Relaxed structures: AuGa2 on GaP(110)

The contact is strained to fit the semiconductor's face, in one or more orientations, and the learned potential PET-MAD chose the terminations. DFT then relaxed each cell, with the semiconductor's middle held.

A periodic cell with two interfaces (Au21Ga96P55), relaxed in r2SCAN:
172
Lattice="-7.7075 0 0 -3.8537 -10.9 0 1.7774 4.8896 41.0878" pbc="T T T"
Ga -9.634 -8.175 0
Ga -5.781 -8.175 0
P -7.707 -6.812 0
P -3.854 -6.812 0
Ga -5.781 -2.725 0
Ga -1.927 -2.725 0
P -7.707 -1.362 0
P -3.854 -1.362 0
P -9.634 -9.537 1.927
P -5.781 -9.537 1.927
Ga -7.707 -5.45 1.927
Ga -3.854 -5.45 1.927
P -5.781 -4.088 1.927
P -1.927 -4.088 1.927
Ga -3.854 0 1.927
Ga 0 0 1.927
Ga -9.634 -8.175 3.854
Ga -5.781 -8.175 3.854
P -7.707 -6.812 3.854
P -3.854 -6.812 3.854
Ga -5.781 -2.725 3.854
Ga -1.927 -2.725 3.854
P -7.707 -1.362 3.854
P -3.854 -1.362 3.854
P -9.636 -9.534 5.782
P -5.785 -9.526 5.793
Ga -7.71 -5.444 5.779
Ga -3.856 -5.442 5.774
P -5.784 -4.082 5.778
P -1.928 -4.082 5.786
Ga -3.854 0.006 5.779
Ga -0.005 0.01 5.772
Ga -9.637 -8.165 7.705
Ga -5.787 -8.157 7.723
P -7.713 -6.798 7.713
P -3.858 -6.801 7.702
Ga -5.782 -2.71 7.693
Ga -1.928 -2.718 7.715
P -7.709 -1.352 7.696
P -3.852 -1.351 7.713
P -9.634 -9.51 9.646
Ga -7.706 -5.434 9.646
Ga -3.868 -5.44 9.63
P -5.785 -4.059 9.623
P -1.934 -4.086 9.648
Ga -3.849 0.026 9.632
Ga -0.009 0.038 9.6
P -5.785 -9.518 9.662
Ga -5.791 -2.661 11.517
P -7.741 -1.338 11.518
Ga -5.794 -8.206 11.632
Ga -9.641 -8.101 11.557
P -7.67 -6.802 11.575
P -3.893 -6.804 11.552
Ga -1.919 -2.743 11.59
P -3.822 -1.36 11.551
P -1.909 -4.227 13.447
Ga -0.044 -0.009 13.434
P -5.808 1.329 13.4
Ga -3.958 -5.413 13.468
P -5.781 -3.909 13.471
Ga -3.865 -0.019 13.468
Ga -7.607 -5.513 13.554
Au -5.803 -9.222 13.928
Ga -5.136 -6.917 15.199
Ga -5.242 -2.649 15.481
Ga -9.188 -8.89 15.608
Ga -1.247 -0.378 15.612
Ga -9.154 -4.409 15.774
Au -7.724 -6.684 15.926
Au -3.883 -0.397 16.026
Au -3.95 -4.75 16.507
Au -7.666 -2.414 16.503
Au -0.189 1.957 16.482
Ga -2.786 1.882 16.93
Ga -2.509 -6.864 17.093
Ga -2.628 -2.44 17.147
Ga -6.363 -0.213 17.052
Ga -6.472 -4.71 17.155
Ga -7.771 -6.874 18.66
Ga -3.859 -0.374 18.729
Ga 0.003 1.767 19.048
Ga -3.928 -4.793 19.088
Ga -7.749 -2.616 19.092
Au -2.598 1.821 19.569
Au -2.626 -2.606 19.721
Au -6.361 -0.46 19.662
Au -2.517 -6.963 19.752
Au -6.479 -4.828 19.773
Ga -1.301 -0.403 20.521
Ga -5.104 1.721 20.485
Ga -5.146 -2.615 20.642
Ga -5.135 -6.981 20.667
Ga -8.995 -4.793 20.67
Ga -2.609 1.832 22.245
Ga -2.664 -2.626 22.329
Ga -6.513 -0.403 22.289
Ga -2.71 -6.903 22.366
Ga -6.493 -4.78 22.375
Au -1.353 -0.363 23.116
Au -5.238 1.769 23.095
Au -5.166 -6.939 23.342
Au -9.132 -4.772 23.303
Au -5.18 -2.634 23.252
Ga -7.749 -6.98 23.834
Ga -7.769 -2.576 23.791
Ga -3.921 -0.424 23.843
Ga -0.031 1.772 24.169
Ga -3.908 -4.769 24.331
Ga -1.404 -0.21 25.7
Ga -5.345 1.924 25.753
Ga -9.179 -4.641 25.926
Ga -5.245 -2.541 25.863
Ga -5.114 -6.852 25.988
Au -7.715 -6.826 26.412
Au -7.8 -2.466 26.374
Au -4.01 -0.237 26.414
Au -0.065 1.737 26.905
Au -4.017 -4.562 27.033
Ga -2.583 -2.263 27.184
Ga -2.533 -6.745 27.307
Ga -2.698 1.793 27.332
Ga -6.441 -0.508 27.499
Ga -6.326 -5.307 28.135
Ga -4.141 -3.428 29.431
P -9.756 -7.372 29.537
Ga -7.677 -3.504 29.454
P -2.047 -2.235 29.487
P -5.974 -1.833 29.484
Ga -0.178 2.241 29.462
Ga -3.882 2.284 29.554
P -5.886 -7.16 29.67
Ga -2.077 -0.636 31.321
Ga -2.075 -5.964 31.448
Ga -5.955 -0.522 31.419
P -3.978 0.781 31.377
P -0.202 0.806 31.356
P -7.839 -4.644 31.538
P -4.042 -4.647 31.47
Ga -5.937 -5.998 31.661
P -2.085 -1.894 33.346
Ga -0.161 2.126 33.345
P -5.941 3.503 33.34
Ga -4.004 -3.254 33.366
Ga -7.868 -3.248 33.406
P -5.932 -1.893 33.359
Ga -4.01 2.128 33.351
P -2.084 3.471 33.471
Ga -9.792 -6.027 35.286
Ga -5.93 -6.001 35.333
P -7.865 -4.65 35.312
P -4.002 -4.639 35.293
Ga -5.936 -0.565 35.305
Ga -2.08 -0.552 35.296
P -4.016 0.795 35.305
P -0.148 0.799 35.304
Ga -7.857 -3.285 37.234
Ga -4.003 -3.285 37.234
P -5.93 -1.923 37.234
P -2.076 -1.923 37.234
Ga -4.003 2.165 37.234
Ga -0.15 2.165 37.234
P -5.93 3.527 37.234
P -2.076 3.527 37.234
Ga -9.784 -6.01 39.161
Ga -5.93 -6.01 39.161
P -7.857 -4.648 39.161
P -4.003 -4.648 39.161
Ga -5.93 -0.56 39.161
Ga -2.076 -0.56 39.161
P -4.003 0.802 39.161
P -0.15 0.802 39.161

A periodic cell with two interfaces (Au21Ga102P60), relaxed in r2SCAN:
183
Lattice="7.7075 0 0 0 10.9 0 -1.294 -3.6484 43.7202" pbc="T T T"
Ga 1.927 2.725 0
Ga 5.781 2.725 0
P 0 4.088 0
P 3.854 4.088 0
Ga 1.927 8.175 0
Ga 5.781 8.175 0
P 0 9.537 0
P 3.854 9.537 0
Ga 0 0 1.927
Ga 3.854 0 1.927
P 1.927 1.363 1.927
P 5.781 1.363 1.927
Ga 0 5.45 1.927
Ga 3.854 5.45 1.927
P 1.927 6.812 1.927
P 5.781 6.812 1.927
Ga 1.927 2.725 3.854
Ga 5.781 2.725 3.854
P 0 4.088 3.854
P 3.854 4.088 3.854
Ga 1.927 8.175 3.854
Ga 5.781 8.175 3.854
P 0 9.537 3.854
P 3.854 9.537 3.854
Ga -0.005 -0.005 5.781
Ga 3.854 -0.001 5.776
P 1.923 1.356 5.779
P 5.779 1.36 5.777
Ga 3.852 5.447 5.782
Ga -0.001 5.45 5.777
P 1.926 6.81 5.772
P 5.779 6.808 5.781
Ga 1.925 2.719 7.705
Ga 5.779 2.726 7.701
P -0.001 4.083 7.697
P 3.849 4.077 7.704
Ga 1.924 8.179 7.692
Ga 5.775 8.16 7.717
P -0.01 9.532 7.707
P 3.857 9.532 7.696
Ga -0.013 0.018 9.623
Ga 3.874 0.007 9.612
P 1.934 1.344 9.625
P 5.78 1.392 9.641
Ga 3.836 5.42 9.645
Ga -0.002 5.451 9.618
P 1.926 6.799 9.599
P 5.761 6.787 9.649
P 0.03 4.052 11.525
Ga 1.938 8.208 11.475
P -0.01 9.499 11.503
P 3.853 9.549 11.527
Ga 1.912 2.656 11.581
Ga 5.764 2.783 11.569
P 3.805 4.081 11.594
Ga 5.771 8.174 11.566
Ga 0.121 5.492 13.334
P 5.77 1.348 13.417
P 2.013 6.935 13.431
Ga -0.091 -0.158 13.476
Ga 3.815 -0.01 13.463
P 1.796 1.296 13.519
Ga 3.902 5.456 13.525
P 5.849 6.758 13.462
Ga 1.512 2.657 15.5
Ga 1.399 7.989 15.511
Au 6.896 9.376 15.604
Ga 4.189 -0.888 15.742
Au 1.026 5.171 15.746
Ga 6.322 1.023 15.773
Ga 3.705 4.443 15.752
Ga 6.6 6.744 15.767
Au 3.939 1.893 16.12
Au 0.162 1.852 17.634
Ga 2.601 6.293 17.569
Ga 5.289 8.267 17.588
Au 2.694 8.925 17.573
Au 5.178 5.604 17.681
Ga 2.568 0.688 17.831
Ga 0.283 -0.821 17.853
Ga 5.396 2.972 17.889
Ga -0.058 4.485 17.93
Ga 4.004 -0.911 19.701
Ga 1.394 8.111 19.734
Ga 6.501 0.902 19.768
Au 3.969 1.791 19.805
Ga 1.487 2.769 19.767
Ga 3.892 4.514 19.781
Au 1.407 5.469 19.844
Ga 6.556 6.453 19.791
Au 6.536 9.11 19.784
Ga 0.217 -0.844 21.814
Ga 2.583 0.836 21.846
Au 0.118 1.843 21.849
Ga 5.34 2.808 21.812
Au 2.703 9.07 21.817
Ga 0.033 4.502 21.86
Au 5.255 5.457 21.867
Ga 2.766 6.413 21.897
Ga 5.181 8.114 21.854
Au 6.558 -1.812 23.869
Ga 4.046 -0.864 23.899
Ga 6.467 0.908 23.94
Au 3.965 1.843 23.852
Ga 1.404 2.826 23.931
Au 1.393 5.48 23.927
Ga 1.374 8.175 23.926
Ga 3.957 4.485 23.954
Ga 6.578 6.38 23.971
Ga 0.265 -0.662 25.795
Ga 2.515 0.86 25.784
Ga 2.853 6.464 25.845
Ga 5.148 7.985 25.859
Au 2.758 -1.766 26.067
Au 0.041 1.971 26.056
Ga 5.188 2.675 26.125
Ga 0.16 4.639 26.111
Au 5.268 5.312 26.106
Au 6.535 -1.735 27.579
Ga 1.462 3.123 27.941
Ga 1.21 8.315 27.939
Ga 6.299 0.807 27.966
Au 3.612 1.555 27.962
Ga 6.771 6.375 27.958
Au 1.762 5.752 28.097
Ga 4.111 -0.965 28.207
Ga 3.972 4.368 28.187
P 4.378 -2.333 30.188
Ga 6.48 1.812 30.194
P 0.719 3.119 30.248
Ga 2.49 7.108 30.23
Ga 6.398 7.261 30.241
P 0.649 -2.287 30.298
P 4.596 3.297 30.273
Ga 2.7 1.869 30.388
Ga 4.491 -0.983 32.133
Ga 0.634 -0.856 32.146
P 6.382 0.443 32.126
Ga 0.644 4.537 32.146
P 2.609 0.414 32.187
Ga 4.515 4.571 32.237
P 2.569 5.863 32.206
P 6.431 5.911 32.178
P 4.508 -2.297 34.09
P 0.646 -2.249 34.074
Ga 2.573 1.811 34.097
Ga 6.411 1.781 34.074
P 0.628 3.148 34.065
P 4.501 3.161 34.114
Ga 2.562 7.276 34.092
Ga 6.446 7.266 34.1
Ga 0.641 -0.918 36.017
Ga 4.495 -0.924 36.011
P 2.569 0.44 36.018
P 6.419 0.436 36.015
Ga 0.638 4.518 36
Ga 4.494 4.537 36.025
P 2.56 5.891 36.009
P 6.427 5.89 36.019
P 0.638 -2.286 37.941
P 4.489 -2.289 37.939
Ga 2.564 1.804 37.942
Ga 6.418 1.802 37.938
P 0.637 3.164 37.936
P 4.492 3.165 37.945
Ga 2.561 7.249 37.939
Ga 6.419 7.253 37.943
Ga 0.633 -0.923 39.866
Ga 4.487 -0.923 39.866
P 2.56 0.439 39.866
P 6.413 0.439 39.866
Ga 0.633 4.527 39.866
Ga 4.487 4.527 39.866
P 2.56 5.889 39.866
P 6.413 5.889 39.866
P 0.633 -2.286 41.793
P 4.487 -2.286 41.793
Ga 2.56 1.802 41.793
Ga 6.414 1.802 41.793
P 0.633 3.164 41.793
P 4.487 3.164 41.793
Ga 2.56 7.252 41.793
Ga 6.414 7.252 41.793
